Relaxed structures from a DFT study of aniline adsorbed on Si(111), with one H on each top Si atom

They can include metastable forms and reference structures, such as a clean host or a free molecule. Learned potentials proposed many of the starting structures, and made any amorphous part.

A slab (C6H25NSi54), relaxed in r2SCAN+rVV10 with the first 27 atoms held:
86
Lattice="11.531 0 0 -5.7655 9.9862 0 0 0 31" pbc="T T F"
H 1.922 1.11 5
H 5.766 1.11 5
H 9.609 1.11 5
H 0 4.438 5
H 3.844 4.438 5
H 7.687 4.438 5
H -1.922 7.767 5
H 1.922 7.767 5
H 5.766 7.767 5
Si 1.922 1.11 6.496
Si 5.766 1.11 6.496
Si 9.609 1.11 6.496
Si 0 4.438 6.496
Si 3.844 4.438 6.496
Si 7.687 4.438 6.496
Si -1.922 7.767 6.496
Si 1.922 7.767 6.496
Si 5.766 7.767 6.496
Si 0 0 7.28
Si 3.844 0 7.28
Si 7.687 0 7.28
Si -1.922 3.329 7.28
Si 1.922 3.329 7.28
Si 5.766 3.329 7.28
Si -3.844 6.657 7.28
Si 0 6.657 7.28
Si 3.844 6.657 7.28
Si 0.001 0.001 9.63
Si 3.844 0 9.63
Si 7.688 0.001 9.627
Si -1.921 3.329 9.629
Si 1.922 3.329 9.63
Si 5.766 3.328 9.629
Si -3.842 6.657 9.629
Si 0.002 6.658 9.628
Si 3.842 6.659 9.627
Si 0.001 2.219 10.419
Si 3.845 2.219 10.419
Si 7.689 2.217 10.416
Si -1.917 5.549 10.414
Si 1.923 5.548 10.416
Si 5.763 5.549 10.409
Si -3.843 8.875 10.419
Si 0.002 8.877 10.414
Si 3.844 8.877 10.414
Si 0 2.22 12.772
Si 3.847 2.22 12.772
Si 7.689 2.223 12.766
Si -1.921 5.544 12.763
Si 1.924 5.546 12.768
Si 5.766 5.545 12.756
Si -3.842 8.875 12.774
Si 0.004 8.881 12.765
Si 3.843 8.881 12.765
Si 1.924 1.11 13.532
Si 5.771 1.112 13.533
Si 9.608 1.112 13.533
Si 0.001 4.44 13.533
Si 3.848 4.44 13.531
Si 7.687 4.442 13.515
Si -1.914 7.764 13.52
Si 1.924 7.766 13.527
Si 5.762 7.762 13.52
H 1.923 1.107 15.029
H 5.771 1.108 15.03
H 9.609 1.105 15.029
H 0.006 4.442 15.028
H 3.852 4.443 15.028
H 7.674 4.453 14.997
H -1.896 7.766 15.017
H 1.924 7.769 15.024
H 5.745 7.758 15.018
H -3.013 7.83 16.974
H 6.849 7.776 17.039
H -1.629 5.87 17.232
H -1.553 3.41 17.275
C 9.019 3.913 17.305
C -2.551 5.299 17.276
C 7.754 5.976 17.311
H 7.88 2.086 17.386
C 7.845 3.168 17.366
H 5.699 3.274 17.437
C 6.625 3.837 17.396
C 6.574 5.223 17.367
H 5.617 5.735 17.393
N -3.82 7.36 17.353

A slab (C6H25NSi54), relaxed in r2SCAN+rVV10 with the first 27 atoms held:
86
Lattice="11.531 0 0 -5.7655 9.9862 0 0 0 31" pbc="T T F"
H 1.922 1.11 5
H 5.766 1.11 5
H 9.609 1.11 5
H 0 4.438 5
H 3.844 4.438 5
H 7.687 4.438 5
H -1.922 7.767 5
H 1.922 7.767 5
H 5.766 7.767 5
Si 1.922 1.11 6.496
Si 5.766 1.11 6.496
Si 9.609 1.11 6.496
Si 0 4.438 6.496
Si 3.844 4.438 6.496
Si 7.687 4.438 6.496
Si -1.922 7.767 6.496
Si 1.922 7.767 6.496
Si 5.766 7.767 6.496
Si 0 0 7.28
Si 3.844 0 7.28
Si 7.687 0 7.28
Si -1.922 3.329 7.28
Si 1.922 3.329 7.28
Si 5.766 3.329 7.28
Si -3.844 6.657 7.28
Si 0 6.657 7.28
Si 3.844 6.657 7.28
Si 0.002 0 9.63
Si 3.844 0.001 9.63
Si -1.921 3.33 9.629
Si 1.923 3.328 9.63
Si 5.766 3.33 9.629
Si -3.843 6.657 9.63
Si 0.001 6.658 9.628
Si 3.846 6.658 9.627
Si 1.923 9.983 9.626
Si 0.001 2.22 10.418
Si 3.846 2.219 10.418
Si 7.689 2.214 10.407
Si -1.919 5.55 10.418
Si 1.925 5.549 10.413
Si 5.766 5.549 10.418
Si -3.842 8.876 10.418
Si 0.002 8.876 10.415
Si 3.846 8.876 10.415
Si 0.002 2.22 12.772
Si 3.848 2.22 12.772
Si 7.687 2.219 12.753
Si -1.925 5.549 12.769
Si 1.93 5.549 12.763
Si 5.772 5.546 12.769
Si -3.841 8.876 12.772
Si 0.002 8.878 12.766
Si 3.849 8.875 12.767
Si 1.925 1.11 13.531
Si 5.772 1.11 13.53
Si 9.606 1.11 13.522
Si 0.005 4.445 13.519
Si 3.85 4.44 13.533
Si 7.691 4.43 13.521
Si -1.917 7.767 13.532
Si 1.925 7.768 13.526
Si 5.769 7.764 13.534
H 1.922 1.111 15.029
H 5.779 1.112 15.026
H 9.596 1.106 15.021
H 3.844 4.442 15.03
H 7.691 4.397 15.004
H 0.022 4.457 15.016
H -1.907 7.777 15.028
H 1.925 7.765 15.023
H 5.764 7.773 15.03
H -0.482 3.554 16.989
H -1.468 5.755 17.121
H -3.55 7.069 17.115
H 10.155 2.149 17.159
C -2.426 5.254 17.213
C 7.929 5.991 17.215
C 9.067 3.859 17.338
C 6.694 5.362 17.336
H 5.778 5.941 17.334
N -1.292 3.122 17.406
C 7.821 3.229 17.456
H 5.7 3.468 17.547
C 6.653 3.977 17.456
H 7.778 2.149 17.553

A slab (C6H25NSi54), relaxed in r2SCAN+rVV10 with the first 27 atoms held:
86
Lattice="11.531 0 0 -5.7655 9.9862 0 0 0 31" pbc="T T F"
H 1.922 1.11 5
H 5.766 1.11 5
H 9.609 1.11 5
H 0 4.438 5
H 3.844 4.438 5
H 7.687 4.438 5
H -1.922 7.767 5
H 1.922 7.767 5
H 5.766 7.767 5
Si 1.922 1.11 6.496
Si 5.766 1.11 6.496
Si 9.609 1.11 6.496
Si 0 4.438 6.496
Si 3.844 4.438 6.496
Si 7.687 4.438 6.496
Si -1.922 7.767 6.496
Si 1.922 7.767 6.496
Si 5.766 7.767 6.496
Si 0 0 7.28
Si 3.844 0 7.28
Si 7.687 0 7.28
Si -1.922 3.329 7.28
Si 1.922 3.329 7.28
Si 5.766 3.329 7.28
Si -3.844 6.657 7.28
Si 0 6.657 7.28
Si 3.844 6.657 7.28
Si 0.002 0 9.627
Si -1.922 3.328 9.63
Si 1.923 3.326 9.627
Si 5.767 3.328 9.63
Si -3.844 6.658 9.63
Si 0.001 6.658 9.63
Si 3.844 6.657 9.629
Si -1.921 9.985 9.629
Si 1.922 9.985 9.63
Si 0.001 2.218 10.415
Si 3.845 2.218 10.415
Si 7.688 2.217 10.419
Si -1.921 5.548 10.415
Si 1.923 5.543 10.413
Si 5.766 5.547 10.417
Si -3.842 8.877 10.417
Si 0 8.877 10.42
Si 3.848 8.878 10.411
Si -0.001 2.216 12.767
Si 3.848 2.217 12.766
Si 7.689 2.216 12.772
Si -1.923 5.549 12.767
Si 1.924 5.55 12.763
Si 5.768 5.549 12.769
Si -3.842 8.874 12.769
Si 0.004 8.873 12.773
Si 3.846 8.875 12.759
Si 1.924 1.109 13.527
Si 5.767 1.106 13.535
Si 9.611 1.103 13.533
Si 0.001 4.438 13.52
Si 3.845 4.438 13.524
Si 7.689 4.436 13.531
Si -1.919 7.767 13.534
Si 1.93 7.765 13.52
Si 5.765 7.768 13.532
H 1.924 1.113 15.025
H 5.759 1.116 15.031
H 9.615 1.103 15.029
H -0.011 4.434 15.018
H 3.849 4.435 15.022
H 7.691 4.438 15.027
H -1.931 7.763 15.029
H 1.956 7.75 15.002
H 5.763 7.769 15.028
H 1.06 4.538 17.044
H -0.419 8.96 17.148
H 2.727 4.598 17.18
H -0.337 6.5 17.2
C 0.54 8.461 17.232
H 7.438 0.307 17.287
C 0.581 7.075 17.258
C 1.709 9.211 17.308
N 1.85 5.021 17.441
C 1.807 6.404 17.36
C 2.982 7.162 17.437
C 2.928 8.547 17.413
H 3.938 6.654 17.517
H 3.851 9.114 17.47

A slab (C6H25NSi54), relaxed in r2SCAN+rVV10 with the first 27 atoms held:
86
Lattice="11.531 0 0 -5.7655 9.9862 0 0 0 31" pbc="T T F"
H 1.922 1.11 5
H 5.766 1.11 5
H 9.609 1.11 5
H 0 4.438 5
H 3.844 4.438 5
H 7.687 4.438 5
H -1.922 7.767 5
H 1.922 7.767 5
H 5.766 7.767 5
Si 1.922 1.11 6.496
Si 5.766 1.11 6.496
Si 9.609 1.11 6.496
Si 0 4.438 6.496
Si 3.844 4.438 6.496
Si 7.687 4.438 6.496
Si -1.922 7.767 6.496
Si 1.922 7.767 6.496
Si 5.766 7.767 6.496
Si 0 0 7.28
Si 3.844 0 7.28
Si 7.687 0 7.28
Si -1.922 3.329 7.28
Si 1.922 3.329 7.28
Si 5.766 3.329 7.28
Si -3.844 6.657 7.28
Si 0 6.657 7.28
Si 3.844 6.657 7.28
Si 11.53 -0.001 9.627
Si 1.923 3.328 9.63
Si 5.765 3.328 9.63
Si 9.609 3.325 9.627
Si -3.843 6.657 9.63
Si -0.001 6.656 9.629
Si 3.844 6.658 9.629
Si -1.923 9.984 9.63
Si 1.922 9.985 9.628
Si 0.001 2.217 10.415
Si 3.844 2.217 10.418
Si 7.687 2.217 10.415
Si -1.922 5.542 10.414
Si 1.923 5.548 10.415
Si 5.766 5.547 10.416
Si -3.847 8.877 10.414
Si 0.002 8.876 10.415
Si 3.844 8.877 10.418
Si 0.003 2.215 12.767
Si 3.844 2.215 12.771
Si 7.684 2.215 12.767
Si -1.922 5.547 12.764
Si 1.925 5.55 12.766
Si 5.764 5.549 12.768
Si -3.842 8.873 12.764
Si -0.003 8.872 12.765
Si 3.844 8.874 12.771
Si 1.923 1.103 13.533
Si 5.765 1.103 13.533
Si 9.61 1.109 13.528
Si 0.003 4.438 13.519
Si 3.845 4.435 13.53
Si 7.687 4.436 13.523
Si -1.923 7.763 13.518
Si 1.919 7.767 13.533
Si 5.768 7.767 13.533
H 1.92 1.105 15.03
H 5.769 1.105 15.03
H 9.61 1.115 15.026
H 0.019 4.437 15.017
H 3.844 4.439 15.026
H 7.677 4.434 15.02
H -1.925 7.757 15
H 1.921 7.764 15.029
H 5.767 7.765 15.029
H -1.059 4.404 17.029
H 8.8 4.388 17.063
C -1.907 6.228 17.328
H 0.236 6.423 17.298
C -3.119 6.931 17.347
C -0.71 6.955 17.312
C -0.73 8.342 17.323
H 0.209 8.885 17.305
C -1.935 9.037 17.349
H 3.819 0.134 17.358
N -1.892 4.843 17.388
H 7.477 6.379 17.359
C -3.127 8.318 17.361
H -4.076 8.841 17.377
